Relaxed structures from a DFT study of an N dangling bond (backed by three Ga) near the interface of Al2O3 on Al0.25Ga0.75N(0001)

They can include metastable forms and reference structures, such as a clean host or a free molecule. Learned potentials proposed many of the starting structures, and made any amorphous part.

A periodic cell (Al142Ga112H7N150O158, net moment 1 μB), relaxed in HSE06:
569
Lattice="11.037 11.47 0 -11.92 11.47 0 -0.3357 -0.4538 23.5157" pbc="T T T"
N -8.429 12.355 0.016
N 3.046 12.356 0.018
N -6.347 14.65 0.049
N 5.129 14.651 0.048
N 2.528 4.003 0.119
N -0.535 4.801 0.119
N -3.642 5.497 0.075
N 0.798 10.092 0.067
N 2.084 15.469 0.121
N -0.974 16.265 0.118
N -4.082 16.966 0.074
N 0.357 21.559 0.067
N 4.707 6.293 0.209
N -4.563 8.595 0.191
N 6.915 8.594 0.19
N -0.089 13.153 0.206
N -3.2 13.869 0.158
N 8.274 13.871 0.157
N 4.264 17.762 0.21
N 1.73 7.082 0.286
N -1.443 7.848 0.329
N -7.537 9.331 0.257
N 3.942 9.33 0.256
N -2.368 10.924 0.331
N 9.108 10.92 0.33
N -5.388 11.634 0.323
N 6.09 11.635 0.324
N 1.29 18.551 0.285
N -1.884 19.315 0.33
N 0.354 1.689 0.408
Al -6.747 12.929 0.73
Al 4.727 12.93 0.73
Ga 1.738 13.65 0.726
Ga -9.715 13.656 0.723
Ga -4.576 15.19 0.691
Ga 6.897 15.192 0.69
Ga -1.027 3.027 0.756
Ga 1.217 5.254 0.807
Ga -1.915 6.007 0.811
Ga -4.946 6.766 0.783
Ga -8.917 10.626 0.762
Ga 2.562 10.625 0.761
Ga -0.526 11.341 0.81
Ga -1.448 14.477 0.755
Ga -7.602 15.938 0.769
Ga 3.872 15.936 0.77
Ga 0.776 16.724 0.806
Ga -2.353 17.47 0.81
Ga -5.386 18.235 0.783
Ga -0.974 22.784 0.816
Al 3.482 7.575 0.85
Ga 0.35 8.354 0.855
Ga -2.818 9.097 0.901
Ga 8.659 9.092 0.901
Al -5.82 9.837 0.865
Al 5.659 9.837 0.864
Al -3.641 12.19 0.885
Al 7.838 12.19 0.885
Al 3.04 19.045 0.851
Ga -0.09 19.819 0.855
N -0.976 2.977 2.718
N 4.309 4.493 2.73
N -4.963 6.8 2.739
N 6.516 6.799 2.739
N 3.392 7.562 2.738
N -8.934 10.669 2.724
N 2.545 10.67 2.723
N -6.754 12.864 2.676
N 4.722 12.865 2.676
N -9.765 13.643 2.711
N 1.706 13.64 2.703
N -1.411 14.441 2.709
N -4.529 15.197 2.691
N 6.948 15.198 2.691
N 3.866 15.962 2.73
N 2.95 19.032 2.738
N 1.233 5.304 2.761
N -1.874 6.017 2.766
N 0.386 8.309 2.797
N -2.761 9.092 2.818
N 8.716 9.09 2.818
N -5.826 9.892 2.751
N 5.653 9.892 2.751
N -0.536 11.372 2.753
N 10.939 11.361 2.766
N -3.684 12.154 2.763
N 7.793 12.153 2.764
N 0.791 16.772 2.76
N -2.315 17.484 2.766
N -0.054 19.776 2.797
Ga 0.359 1.698 3.348
Ga 2.544 3.981 3.349
Ga -7.617 9.367 3.349
Ga 3.861 9.368 3.349
Al -5.423 11.654 3.34
Al 6.053 11.654 3.339
Al -8.48 12.4 3.341
Al 2.995 12.402 3.338
Ga -6.288 14.665 3.321
Ga 5.189 14.665 3.321
Ga 2.101 15.446 3.346
Ga -0.535 4.753 3.385
Ga -3.654 5.504 3.358
Ga 4.747 6.285 3.354
Al 1.676 7.046 3.376
Ga -1.417 7.809 3.384
Ga -4.532 8.58 3.407
Ga 6.945 8.579 3.407
Ga 0.803 10.117 3.399
Ga -2.321 10.891 3.394
Ga 9.152 10.887 3.399
Ga -0.082 13.169 3.355
Ga -3.191 13.947 3.354
Ga 8.281 13.946 3.358
Ga -0.977 16.218 3.381
Ga -4.095 16.973 3.358
Ga 4.305 17.754 3.354
Al 1.234 18.514 3.377
Ga -1.858 19.276 3.384
Ga 0.364 21.582 3.404
N -5.402 11.649 5.242
N 6.075 11.649 5.241
N 0.309 1.722 5.311
N -2.701 2.476 5.317
N 2.54 3.978 5.301
N -0.555 4.708 5.344
N -3.672 5.544 5.313
N -6.688 6.314 5.312
N 4.79 6.315 5.312
N 1.661 7.036 5.276
N -1.447 7.839 5.335
N -7.643 9.387 5.301
N 3.835 9.387 5.3
N -10.656 10.126 5.348
N 0.821 10.127 5.345
N -2.309 10.839 5.347
N -8.518 12.366 5.258
N 2.959 12.368 5.256
N -0.133 13.192 5.314
N -3.141 13.946 5.315
N -6.279 14.684 5.28
N 5.199 14.684 5.281
N 2.098 15.446 5.299
N -0.996 16.177 5.342
N -4.113 17.014 5.313
N 1.22 18.505 5.276
N -1.889 19.308 5.335
N -4.494 8.563 5.358
N 6.984 8.562 5.358
N 9.167 10.839 5.35
Ga 2.092 2.192 5.944
Al -0.978 2.958 5.945
Ga -4.068 3.734 5.918
Ga 4.317 4.507 5.891
Ga -1.878 6.027 5.922
Al -4.952 6.806 5.91
Al 6.526 6.806 5.91
Ga -8.053 7.582 5.915
Ga 3.425 7.582 5.915
Ga 0.344 8.328 5.936
Al -2.747 9.086 5.931
Al 8.731 9.085 5.932
Ga -5.85 9.869 5.913
Ga 5.628 9.869 5.913
Al -8.93 10.632 5.926
Al 2.547 10.632 5.924
Ga -3.638 12.151 5.924
Ga 7.839 12.15 5.926
Ga -6.747 12.9 5.901
Ga 4.73 12.9 5.9
Ga 1.651 13.662 5.945
Al -1.419 14.428 5.946
Ga -4.509 15.204 5.917
Ga 3.874 15.976 5.891
Ga -2.319 17.496 5.921
Ga -0.098 19.796 5.938
Ga -0.093 -0.08 5.961
Ga 1.219 5.254 5.951
Ga -0.534 11.39 5.962
Ga 0.778 16.723 5.95
N 4.269 4.497 7.833
N -4.947 6.808 7.798
N 6.532 6.808 7.798
N -2.727 9.1 7.828
N 8.752 9.099 7.829
N -8.913 10.608 7.827
N 2.566 10.608 7.825
N 3.827 15.967 7.832
N -0.059 -0.05 7.92
N 2.057 2.229 7.923
N -0.981 2.906 7.857
N -4.043 3.702 7.871
N 1.25 5.227 7.928
N -1.862 6.013 7.864
N -8.047 7.623 7.869
N 3.431 7.623 7.869
N 0.347 8.316 7.886
N -5.894 9.878 7.861
N 5.584 9.878 7.861
N -0.5 11.42 7.92
N -3.637 12.177 7.884
N 7.841 12.177 7.885
N -6.761 12.917 7.853
N 4.717 12.917 7.852
N 1.615 13.699 7.923
N -1.422 14.376 7.858
N -4.484 15.171 7.87
N 0.809 16.697 7.927
N -2.303 17.483 7.863
N -0.094 19.786 7.887
Ga -6.721 6.299 8.414
Ga 4.757 6.299 8.414
Ga -4.518 8.619 8.437
Ga 6.96 8.619 8.438
Ga -6.294 14.707 8.438
Ga 5.184 14.706 8.438
Al 0.329 1.691 8.542
Al -2.73 2.451 8.458
Al 2.571 3.971 8.478
Ga -0.573 4.719 8.504
Ga -3.639 5.524 8.467
Ga 1.679 7.054 8.507
Ga -1.422 7.795 8.504
Al -7.622 9.379 8.468
Al 3.856 9.38 8.467
Ga -10.67 10.096 8.535
Ga 0.808 10.096 8.535
Ga -2.285 10.887 8.499
Ga 9.194 10.887 8.499
Ga -5.42 11.663 8.501
Ga 6.058 11.663 8.501
Ga -8.525 12.393 8.509
Ga 2.953 12.393 8.509
Al -0.112 13.161 8.542
Al -3.172 13.92 8.458
Al 2.13 15.441 8.479
Ga -1.014 16.189 8.504
Ga -4.08 16.994 8.467
Ga 1.237 18.524 8.507
Ga -1.863 19.264 8.505
N -2.701 2.472 10.342
N -6.709 6.279 10.334
N 4.77 6.28 10.334
N -3.143 13.943 10.341
N 2.652 3.981 10.39
N -3.668 5.538 10.416
N -4.54 8.7 10.372
N 6.939 8.7 10.372
N -7.624 9.415 10.365
N 3.854 9.415 10.365
N -2.263 10.885 10.447
N 9.216 10.885 10.447
N -6.316 14.741 10.375
N 5.162 14.741 10.375
N 2.211 15.451 10.39
N -4.109 17.008 10.416
N 0.304 1.683 10.494
N -0.603 4.7 10.475
N 1.695 7.029 10.481
N -1.416 7.761 10.452
N -10.628 10.044 10.501
N 0.851 10.045 10.501
N -5.458 11.678 10.463
N 6.02 11.678 10.463
N -8.552 12.363 10.479
N 2.926 12.363 10.479
N -0.137 13.153 10.494
N -1.044 16.17 10.475
N 1.253 18.499 10.48
N -1.858 19.231 10.452
Ga -4.074 3.717 10.916
Ga 1.234 5.201 10.889
Ga -4.515 15.187 10.916
Ga 0.793 16.671 10.889
Al -1.021 2.934 11.041
Al 4.384 4.562 10.985
Ga -4.974 6.868 10.958
Ga 6.505 6.868 10.958
Ga -7.982 7.598 10.97
Ga 3.497 7.599 10.97
Ga -2.73 9.108 10.999
Ga 8.748 9.108 10.999
Al -5.884 9.909 10.986
Al 5.594 9.91 10.986
Ga -6.796 12.985 11.025
Ga 4.682 12.985 11.026
Al -1.462 14.404 11.041
Al 3.942 16.032 10.985
Ga 2.085 2.231 11.065
Ga 0.341 8.256 11.144
Al -8.925 10.602 11.109
Al 2.554 10.602 11.109
Ga -3.637 12.16 11.054
Ga 7.841 12.16 11.054
Ga 1.644 13.701 11.065
Ga -0.101 19.726 11.144
Ga -1.94 6.012 11.17
Ga -11.978 11.287 11.182
Ga -0.5 11.287 11.182
Ga -2.382 17.482 11.17
H -3.598 12.19 12.594
H 7.88 12.19 12.594
O 1.156 4.99 12.719
O -4.872 7.351 12.722
O 6.608 7.351 12.722
O -6.145 9.909 12.727
O 5.334 9.909 12.727
O -4.584 14.836 12.748
O 6.895 14.836 12.749
O 0.715 16.46 12.719
O -7.595 7.481 12.771
O 3.884 7.481 12.771
O -2.402 8.96 12.821
O -7.18 13.491 12.845
O 4.298 13.491 12.845
O -7.182 16.231 12.751
O 4.296 16.23 12.752
O -2.843 20.429 12.821
O -1.072 2.978 12.867
O -8.885 10.787 12.905
O 2.593 10.787 12.906
O -1.514 14.448 12.867
O 1.88 2.429 12.988
O -2.472 6.113 13.006
O 0.239 7.874 13.046
O -0.237 10.727 12.989
O 1.438 13.898 12.989
O -2.913 17.583 13.005
O -0.202 19.343 13.046
O -0.679 22.197 12.989
Al -3.314 7.648 13.556
Al -6.227 14.852 13.626
Al 5.252 14.851 13.627
Al -3.754 19.118 13.557
Al -2.721 2.849 13.748
Al 0.513 3.561 13.666
Al -6.15 8.295 13.692
Al 5.33 8.295 13.692
Al -3.162 14.319 13.748
Al 0.071 15.032 13.666
Al 3.999 6.041 13.795
Al 0.838 6.371 13.785
Al -7.312 10.736 13.833
Al 4.167 10.736 13.834
Al 3.557 17.511 13.796
Al 0.397 17.841 13.785
Al -0.897 9.194 13.944
Al -1.338 20.664 13.944
Al -8.591 13.629 13.982
Al 2.887 13.628 13.983
Al -10.335 11.151 14.189
Al 1.144 11.151 14.189
O -0.364 5.357 14.597
O 2.415 6.169 14.646
O -3.222 12.749 14.622
O 8.257 12.749 14.622
O -0.805 16.825 14.596
O 1.973 17.638 14.646
Al -2.144 5.706 14.794
O -4.505 8.562 14.752
O 6.975 8.562 14.752
O -6.367 11.869 14.815
O 5.111 11.869 14.816
O -7.763 14.994 14.845
O 3.715 14.992 14.847
Al -2.585 17.175 14.794
O -6.368 6.781 14.911
O 5.111 6.781 14.911
O -7.228 9.306 14.865
O 4.251 9.306 14.866
O -2.451 3.956 15.048
O -1.881 7.602 14.987
O -8.809 12.151 14.99
O 2.669 12.152 14.991
O -2.892 15.425 15.048
O -2.323 19.071 14.988
O 0.45 0.797 15.068
O 0.752 9.645 15.123
O -1.993 10.195 15.113
O 9.487 10.195 15.114
O 0.007 12.267 15.068
O -5.22 14.379 15.082
O 6.258 14.379 15.082
O 0.309 21.115 15.122
Al -1.745 11.916 15.26
Al 9.734 11.917 15.26
O 0.845 3.351 15.399
Al -4.866 12.553 15.434
Al 6.612 12.552 15.434
O 0.402 14.82 15.399
O -3.953 5.851 15.534
O -4.394 17.321 15.533
Al -3.462 9.541 15.836
Al 8.018 9.54 15.837
Al -4.962 7.24 16.005
Al 6.517 7.239 16.005
Al -3.973 4.137 16.181
Al -4.413 15.607 16.181
Al -0.115 4.742 16.328
Al -0.557 16.21 16.328
Al 2.362 6.346 16.417
O -4.197 11.008 16.404
O 7.282 11.008 16.404
Al -7.397 12.22 16.353
Al 4.083 12.22 16.354
Al 1.92 17.815 16.418
Al 0.556 1.931 16.558
Al -7.445 9.027 16.554
Al 4.034 9.027 16.555
Al 0.113 13.4 16.558
Al -7.563 15.325 16.588
Al 3.915 15.324 16.589
O -8.96 8.097 16.727
O 2.519 8.098 16.728
O -1.161 1.289 16.778
O -1.728 5.691 16.818
Al 0.992 9.105 16.772
O -1.604 12.756 16.779
O -2.169 17.158 16.817
Al 0.549 20.574 16.771
O 0.747 6.141 16.865
Al -1.831 7.471 16.908
O 0.305 17.609 16.866
Al -2.273 18.938 16.91
O -3.488 8.174 16.978
O -5.759 12.8 17.033
O 5.72 12.799 17.034
O -3.929 19.642 16.978
O -8.096 13.73 17.134
O 3.382 13.729 17.137
O -6.166 7.944 17.222
O 5.314 7.944 17.222
O -5.985 15.882 17.231
O 5.492 15.882 17.231
O 3.273 5.11 17.287
O -0.67 8.775 17.301
O -7.522 10.657 17.297
O 3.957 10.657 17.298
O 2.831 16.579 17.288
O -1.112 20.243 17.302
O -0.199 3.414 17.554
O -0.643 14.882 17.555
O -2.984 3.704 17.666
O -3.425 15.173 17.667
Al -4.749 11.75 17.927
Al 6.731 11.75 17.928
Al -1.863 2.386 17.952
O -10.405 12.797 18
O 1.071 12.797 18.001
Al -2.305 13.854 17.953
O -9.916 9.801 18.36
O 1.564 9.802 18.361
Al -2.399 5.245 18.558
O -3.428 12.572 18.647
O 8.053 12.572 18.646
Al -2.839 16.713 18.56
Al -8.658 13.702 18.81
Al 2.822 13.703 18.814
O -1.754 7.116 18.861
Al -6.416 7.584 18.944
Al 5.065 7.584 18.944
O -2.196 18.575 18.86
Al -1.199 9.209 18.975
Al -1.638 20.687 18.973
O -5.575 10.704 19.087
O 5.904 10.704 19.088
Al -10.397 11.383 19.102
Al 1.08 11.383 19.101
Al -6.033 16.015 19.051
Al 5.445 16.016 19.051
O 2.105 3.591 19.217
Al 2.925 5.22 19.245
O -2.796 10.017 19.222
O 8.685 10.016 19.223
Al -7.395 10.568 19.213
Al 4.084 10.568 19.214
O -0.634 10.924 19.184
O 1.663 15.061 19.218
Al 2.483 16.69 19.245
O -1.076 22.399 19.183
Al 0.274 3.369 19.34
O 4.647 5.92 19.301
O -7.742 8.73 19.263
O 3.738 8.731 19.264
Al -0.166 14.833 19.338
O 4.204 17.39 19.302
O 1.681 6.563 19.359
O 1.238 18.032 19.358
O -0.926 2.069 19.482
O -0.841 4.846 19.496
Al 1.94 8.366 19.527
O -8.52 11.995 19.47
O 2.955 11.993 19.471
O -1.366 13.532 19.482
O -7.136 14.665 19.532
O 4.341 14.666 19.533
O -1.279 16.309 19.502
Al 1.497 19.836 19.528
O -3.954 5.118 19.576
Al -2.076 11.862 19.568
Al 9.406 11.869 19.574
O -4.395 16.586 19.577
Al -0.189 6.574 19.695
Al -4.372 9.603 19.73
Al 7.108 9.604 19.731
Al -0.631 18.042 19.694
O -4.995 8.016 19.814
O 6.486 8.016 19.813
O 0.114 8.428 19.958
O -0.33 19.898 19.956
O -10.329 11.11 21.012
O 1.139 11.122 21.02
O 0.543 3.545 21.216
O 3.042 5.037 21.175
O -7.5 10.526 21.191
O 3.978 10.528 21.192
O -5.215 13.473 21.23
O 6.265 13.477 21.229
O 0.1 14.997 21.221
O 2.598 16.508 21.176
O -9.438 8.58 21.349
O 2.042 8.586 21.347
O -2.638 11.997 21.293
O 8.83 11.996 21.291
O -8.52 13.67 21.43
O 2.958 13.67 21.43
Al -6.704 14.326 21.417
Al 4.775 14.328 21.419
O -6.135 16.149 21.428
O 5.342 16.151 21.428
O -2.553 3.768 21.482
Al -3.898 5.044 21.516
O -0.676 6.288 21.458
O -4.249 9.673 21.5
O 7.23 9.671 21.501
Al -8.742 11.842 21.545
Al 2.737 11.843 21.549
O -2.994 15.235 21.481
Al -4.339 16.513 21.516
O -1.115 17.756 21.459
O -3.472 6.842 21.611
O -6.665 7.556 21.604
O 4.814 7.556 21.603
O -1.462 9.196 21.628
Al 0.469 9.517 21.63
O -3.912 18.311 21.61
O -1.902 20.665 21.63
Al 0.028 20.988 21.629
Al 2.233 3.554 21.748
Al -0.895 4.465 21.715
Al -1.336 15.934 21.713
Al -4.865 7.991 21.76
Al 6.615 7.99 21.759
Al -3.598 13.508 21.778
Al 7.882 13.508 21.775
Al 1.793 15.024 21.752
Al 4.461 5.811 21.856
Al -7.818 8.92 21.904
Al 3.663 8.921 21.904
Al 4.018 17.282 21.857
Al -1.861 7.459 22.018
Al -2.738 10.394 22.027
Al 8.742 10.395 22.025
Al -2.301 18.928 22.018
H -0.431 12.678 22.703
H 1.364 6.652 22.783
H -5.695 11.159 22.815
H 5.783 11.161 22.816
H 0.924 18.122 22.782
